Relaxed structures from a DFT study of N on O's site in ZrO2 (P21/c); at a 3-fold site of O

They can include metastable forms, forms that only their symmetry keeps from distorting, and reference structures, such as a clean host or a free molecule. Many lattices were held, and may come from another functional. Learned potentials proposed many of the starting structures, and made any amorphous part.

A supercell with the defect (1 N, 47 O and 24 Zr atoms, charge +4, net moment 1 μB), relaxed in r2SCAN:
72
Lattice="-6.0151 5.2249 5.2704 -6.0151 -5.2249 5.2704 3.43 0 10.5114" pbc="T T T"
O -3.375 1.088 3.3
Zr -1.673 -0.038 3.68
O -0.992 1.347 5.134
O -0.864 -1.331 5.278
O -5.82 -1.294 5.412
O -5.78 3.924 5.381
N -3.15 0.041 5.603
O -3.858 -3.364 5.939
O -3.672 1.271 5.902
Zr -2.068 -2.614 6.459
O -3.324 -0.747 6.691
Zr 0.059 0.219 6.759
Zr -5.399 0.196 6.874
O -1.531 1.328 7.747
O -6.629 -3.886 7.763
O -6.778 1.374 7.835
O -1.169 -1.354 8.009
O -6.252 -1.314 8.029
O -6.171 3.953 7.98
O -4.338 0.936 8.537
O -4.242 -4.252 8.566
O 0.833 0.952 8.567
O -9.509 0.985 8.695
Zr 2.463 -0.252 8.98
Zr -2.586 -0.123 9.048
Zr -7.876 -0.236 9.059
Zr -5.453 -2.817 9.394
Zr -5.546 2.411 9.406
O -3.801 -1.646 9.639
O -3.904 3.586 9.778
O -9.048 -1.696 9.863
O -7.132 1.265 10.445
O -1.957 1.287 10.403
O -6.615 -1.255 10.648
O -1.495 -1.26 10.668
O -4.689 -3.577 11.231
O 0.452 1.559 11.212
O -4.744 1.654 11.216
Zr -3.043 -2.402 11.604
Zr -3.078 2.825 11.616
Zr -8.07 -2.34 11.654
Zr -11.06 0.199 12.03
Zr -5.879 0.194 12.063
Zr -0.814 0.197 12.082
O -9.418 -0.989 12.391
O -4.245 -0.948 12.394
O -4.381 4.192 12.433
O 0.739 -1.126 12.721
O -2.43 -3.908 13.015
O -2.369 1.315 13.032
O -7.47 1.275 13.086
O -7.043 -1.344 13.28
O -1.928 -1.35 13.323
O -1.971 3.882 13.258
O -5.108 1.001 13.904
Zr -8.635 -0.246 14.288
Zr -3.499 -0.207 14.28
Zr -1.44 -2.903 14.623
Zr -1.288 2.439 14.595
Zr -6.381 -2.841 14.676
Zr -6.39 2.395 14.725
O -4.729 -1.673 15.041
O -4.807 3.667 15.17
O -2.826 -3.988 15.65
O -7.952 1.275 15.667
O -2.758 1.306 15.726
O -7.523 -1.289 15.914
O -5.583 1.641 16.544
Zr -3.995 -2.413 16.891
Zr -3.966 2.889 16.933
Zr -6.839 0.222 17.297
O -5.189 -0.969 17.707

A supercell with the defect (1 N, 47 O and 24 Zr atoms, charge +4, net moment 1 μB), relaxed in HSE06:
72
Lattice="-6.0151 5.2249 5.2704 -6.0151 -5.2249 5.2704 3.43 0 10.5114" pbc="T T T"
O -3.382 1.083 3.302
Zr -1.672 -0.029 3.679
O -0.979 1.349 5.132
O -0.87 -1.335 5.273
O -5.834 -1.297 5.417
O -5.788 3.92 5.384
N -3.133 0.05 5.605
O -3.851 -3.37 5.93
O -3.667 1.255 5.9
Zr -2.065 -2.618 6.453
O -3.327 -0.748 6.661
Zr 0.065 0.226 6.764
Zr -5.4 0.193 6.877
O -1.522 1.327 7.746
O -6.626 -3.882 7.765
O -6.768 1.377 7.831
O -1.185 -1.359 8.011
O -6.259 -1.309 8.034
O -6.176 3.953 7.982
O -4.338 0.928 8.534
O -4.245 -4.252 8.565
O 0.831 0.949 8.569
O -9.511 0.983 8.689
Zr 2.459 -0.257 8.977
Zr -7.886 -0.236 9.059
Zr -2.585 -0.122 9.052
Zr -5.448 -2.814 9.4
Zr -5.544 2.407 9.408
O -3.803 -1.64 9.652
O -3.903 3.581 9.78
O -9.051 -1.698 9.868
O -7.126 1.266 10.442
O -1.952 1.286 10.399
O -6.627 -1.254 10.655
O -1.5 -1.258 10.673
O -4.687 -3.571 11.231
O 0.442 1.572 11.216
O -4.747 1.654 11.214
Zr -3.043 -2.4 11.603
Zr -3.084 2.827 11.612
Zr -8.071 -2.338 11.654
Zr -11.062 0.192 12.042
Zr -5.878 0.192 12.066
Zr -0.814 0.202 12.088
O -9.417 -0.987 12.397
O -4.244 -0.949 12.402
O -4.376 4.203 12.43
O 0.756 -1.101 12.7
O -2.422 -3.91 13.014
O -2.367 1.317 13.032
O -7.465 1.275 13.079
O -1.931 -1.355 13.332
O -7.054 -1.347 13.283
O -1.98 3.877 13.261
O -5.115 0.989 13.902
Zr -8.639 -0.249 14.287
Zr -3.503 -0.212 14.278
Zr -1.447 -2.916 14.63
Zr -1.291 2.437 14.595
Zr -6.378 -2.84 14.681
Zr -6.39 2.389 14.727
O -4.732 -1.673 15.048
O -4.796 3.646 15.155
O -2.822 -3.995 15.651
O -7.946 1.275 15.666
O -2.748 1.3 15.725
O -7.534 -1.287 15.917
O -5.587 1.643 16.541
Zr -4.001 -2.412 16.892
Zr -3.969 2.888 16.929
Zr -6.837 0.223 17.298
O -5.189 -0.967 17.714

A supercell with the defect (1 N, 47 O and 24 Zr atoms, charge +4, net moment 1 μB), relaxed in PBEsol:
72
Lattice="-6.0151 5.2249 5.2704 -6.0151 -5.2249 5.2704 3.43 0 10.5114" pbc="T T T"
O -3.383 1.083 3.306
Zr -1.677 -0.037 3.685
O -0.992 1.35 5.14
O -0.862 -1.329 5.279
O -5.823 -1.299 5.412
O -5.78 3.924 5.383
N -3.146 0.046 5.593
O -3.859 -3.367 5.94
O -3.667 1.271 5.901
Zr -2.062 -2.617 6.45
O -3.312 -0.747 6.677
Zr 0.056 0.227 6.762
Zr -5.396 0.194 6.874
O -6.63 -3.882 7.771
O -1.531 1.331 7.751
O -6.774 1.376 7.83
O -1.171 -1.359 8.008
O -6.257 -1.315 8.029
O -6.172 3.951 7.984
O -4.338 0.922 8.539
O -4.245 -4.26 8.576
O 0.826 0.939 8.579
O -9.515 0.982 8.697
Zr 2.466 -0.263 8.978
Zr -2.578 -0.132 9.049
Zr -7.879 -0.243 9.056
Zr -5.455 -2.823 9.4
Zr -5.546 2.403 9.401
O -3.802 -1.647 9.648
O -3.895 3.569 9.766
O -9.048 -1.702 9.86
O -7.129 1.265 10.44
O -1.956 1.283 10.405
O -6.618 -1.25 10.648
O -1.492 -1.258 10.665
O -4.694 -3.565 11.241
O 0.442 1.578 11.222
O -4.751 1.666 11.222
Zr -3.04 -2.394 11.603
Zr -3.077 2.832 11.612
Zr -8.066 -2.331 11.657
Zr -11.064 0.205 12.038
Zr -5.88 0.2 12.064
Zr -0.818 0.207 12.082
O -9.415 -0.979 12.389
O -4.243 -0.942 12.394
O -4.374 4.206 12.42
O 0.752 -1.098 12.692
O -2.437 -3.91 13.016
O -2.374 1.317 13.033
O -7.468 1.275 13.086
O -1.927 -1.356 13.32
O -7.042 -1.344 13.281
O -1.973 3.878 13.255
O -5.114 0.986 13.912
Zr -8.629 -0.254 14.286
Zr -3.496 -0.215 14.28
Zr -1.454 -2.914 14.629
Zr -1.294 2.432 14.596
Zr -6.384 -2.847 14.679
Zr -6.392 2.386 14.726
O -4.726 -1.681 15.038
O -4.795 3.643 15.151
O -2.833 -3.996 15.657
O -7.954 1.274 15.669
O -2.752 1.3 15.725
O -7.525 -1.285 15.914
O -5.589 1.652 16.553
Zr -3.997 -2.403 16.894
Zr -3.961 2.895 16.933
Zr -6.847 0.233 17.299
O -5.19 -0.958 17.703

A supercell with the defect (1 N, 47 O and 24 Zr atoms, charge +4, net moment 1 μB), relaxed in RPBE:
72
Lattice="-6.0151 5.2249 5.2704 -6.0151 -5.2249 5.2704 3.43 0 10.5114" pbc="T T T"
O -3.359 1.11 3.288
Zr -1.676 -0.049 3.684
O -0.996 1.347 5.137
O -0.86 -1.333 5.282
O -5.817 -1.294 5.412
O -5.781 3.924 5.381
N -3.169 0.028 5.582
O -3.855 -3.368 5.935
O -3.675 1.272 5.896
Zr -2.068 -2.616 6.459
O -3.33 -0.759 6.682
Zr 0.058 0.219 6.756
Zr -5.403 0.203 6.874
O -6.628 -3.891 7.762
O -1.533 1.327 7.75
O -6.787 1.376 7.837
O -1.171 -1.352 8.014
O -6.248 -1.315 8.029
O -6.168 3.953 7.979
O -4.328 0.951 8.526
O -4.223 -4.234 8.551
O 0.851 0.976 8.551
O -9.496 0.999 8.691
Zr 2.462 -0.252 8.985
Zr -7.877 -0.243 9.061
Zr -2.586 -0.123 9.054
Zr -5.452 -2.825 9.39
Zr -5.547 2.407 9.403
O -3.813 -1.633 9.642
O -3.924 3.61 9.793
O -9.059 -1.684 9.872
O -7.133 1.265 10.443
O -1.956 1.289 10.406
O -6.608 -1.256 10.648
O -1.495 -1.261 10.674
O -4.672 -3.605 11.216
O 0.473 1.532 11.2
O -4.724 1.631 11.198
Zr -3.045 -2.4 11.605
Zr -3.08 2.832 11.621
Zr -8.067 -2.337 11.659
Zr -11.056 0.204 12.023
Zr -5.877 0.199 12.059
Zr -0.811 0.199 12.085
O -9.43 -1.007 12.4
O -4.261 -0.969 12.405
O -4.405 4.163 12.455
O 0.713 -1.163 12.765
O -2.43 -3.908 13.011
O -2.37 1.315 13.03
O -7.468 1.272 13.086
O -7.038 -1.342 13.284
O -1.93 -1.343 13.325
O -1.971 3.887 13.259
O -5.089 1.03 13.89
Zr -8.635 -0.251 14.291
Zr -3.502 -0.21 14.286
Zr -1.431 -2.898 14.617
Zr -1.291 2.436 14.592
Zr -6.381 -2.847 14.675
Zr -6.387 2.395 14.723
O -4.747 -1.651 15.054
O -4.832 3.704 15.198
O -2.825 -3.984 15.645
O -7.95 1.277 15.664
O -2.766 1.312 15.724
O -7.522 -1.291 15.918
O -5.565 1.623 16.534
Zr -3.994 -2.412 16.893
Zr -3.97 2.898 16.94
Zr -6.837 0.228 17.294
O -5.202 -0.988 17.716
